Relaxed structures: RbKBrI

The amount of Ba in RbKBrI was varied, by putting it in place of one Rb atom in cells of 32 and 16 atoms. In each cell the atoms and the lattice relaxed.

RbKBrI (P4/mmm), relaxed in PW91 (GPAW):
{"group": "P4/mmm", "cell": {"a": 4.996, "c": 7.191}, "sites": [["Br", "1b", 0, 0, 0.5], ["I", "1c", 0.5, 0.5, 0], ["K", "1a", 0, 0, 0], ["Rb", "1d", 0.5, 0.5, 0.5]]}

RbKBrI (P4/mmm), relaxed in PBE+D3 (CP2K):
{"group": "P4/mmm", "cell": {"a": 4.991, "c": 7.165}, "sites": [["Br", "1b", 0, 0, 0.5], ["I", "1c", 0.5, 0.5, 0], ["K", "1a", 0, 0, 0], ["Rb", "1d", 0.5, 0.5, 0.5]]}

Ba substituting for Rb in RbKBrI (P4/mmm), 12.5% Ba, spin-polarized, relaxed in PBE (Quantum ESPRESSO):
{"group": "I4/mmm", "cell": {"a": 14.205, "c": 14.483}, "sites": [["Ba", "2b", 0, 0, 0.5], ["Br", "8i", 0, 0.2509, 0], ["Br", "8j", 0, 0.2319, 0.5], ["I", "4d", 0, 0.5, 0.25], ["I", "4e", 0, 0, 0.2572], ["I", "8f", 0.25, 0.25, 0.25], ["K", "16n", 0, 0.251, 0.2435], ["Rb", "2a", 0, 0, 0], ["Rb", "4c", 0, 0.5, 0], ["Rb", "8h", 0.2492, 0.2492, 0]]}

Ba substituting for Rb in RbKBrI (P4/mmm), 12.5% Ba, spin-polarized, relaxed in PBE+D3 (CP2K):
{"group": "I4/mmm", "cell": {"a": 14.201, "c": 14.429}, "sites": [["Ba", "2b", 0, 0, 0.5], ["Br", "8i", 0, 0.2505, 0], ["Br", "8j", 0, 0.233, 0.5], ["I", "4d", 0, 0.5, 0.25], ["I", "4e", 0, 0, 0.2577], ["I", "8f", 0.25, 0.25, 0.25], ["K", "16n", 0, 0.2513, 0.2466], ["Rb", "2a", 0, 0, 0], ["Rb", "4c", 0, 0.5, 0], ["Rb", "8h", 0.2484, 0.2484, 0]]}

Ba substituting for Rb in RbKBrI (P4/mmm), 25% Ba, relaxed in PBE (Quantum ESPRESSO):
{"group": "I4/mmm", "cell": {"a": 10.108, "c": 14.551}, "sites": [["Ba", "2b", 0, 0, 0.5], ["Br", "8h", 0.2307, 0.2307, 0.5], ["I", "4d", 0, 0.5, 0.25], ["I", "4e", 0, 0, 0.2573], ["K", "8f", 0.25, 0.25, 0.25], ["Rb", "2a", 0, 0, 0], ["Rb", "4c", 0, 0.5, 0]]}

Ba substituting for Rb in RbKBrI (P4/mmm), 25% Ba, relaxed in PW91 (GPAW):
{"group": "I4/mmm", "cell": {"a": 10.108, "c": 14.556}, "sites": [["Ba", "2a", 0, 0, 0], ["Br", "8h", 0.2306, 0.2306, 0], ["I", "4d", 0, 0.5, 0.25], ["I", "4e", 0, 0, 0.2427], ["K", "8f", 0.25, 0.25, 0.25], ["Rb", "2b", 0, 0, 0.5], ["Rb", "4c", 0, 0.5, 0]]}

Ba substituting for Rb in RbKBrI (P4/mmm), 25% Ba, relaxed in PBE+D3 (CP2K):
{"group": "I4/mmm", "cell": {"a": 10.09, "c": 14.52}, "sites": [["Ba", "2b", 0, 0, 0.5], ["Br", "8h", 0.2322, 0.2322, 0.5], ["I", "4d", 0, 0.5, 0.25], ["I", "4e", 0, 0, 0.2581], ["K", "8f", 0.25, 0.25, 0.25], ["Rb", "2a", 0, 0, 0], ["Rb", "4c", 0, 0.5, 0]]}
